Relaxed point defects in MgCu4Al8 (I4/mmm)

Each is one defect in a periodic cell, named by the atoms that it adds and removes. Nearby atoms may have rearranged, and its site needn't be the most stable one. Unless it was free, the lattice is the bulk crystal's, which may come from another functional.

One interstitial H atom (Al8Cu4HMg), relaxed in r2SCAN with the lattice free:
14
Lattice="0 0 5.143 4.3431 -4.3431 -7.7145 4.3431 4.3431 7.7145" pbc="T T T"
Cu 6.452 -2.122 -1.331
Al 4.28 -2.329 -0.045
Cu 6.452 -2.122 1.241
Al 4.28 -1.31 2.526
Al 1.901 0.05 2.526
Al 6.659 0.05 2.526
H 8.623 0.05 2.526
Al 4.28 1.409 2.526
Al 2.921 0.05 5.098
Al 5.64 0.05 5.098
Mg 8.623 0.05 5.098
Al 4.28 2.429 5.098
Cu 6.452 2.221 6.384
Cu 6.452 2.221 8.955
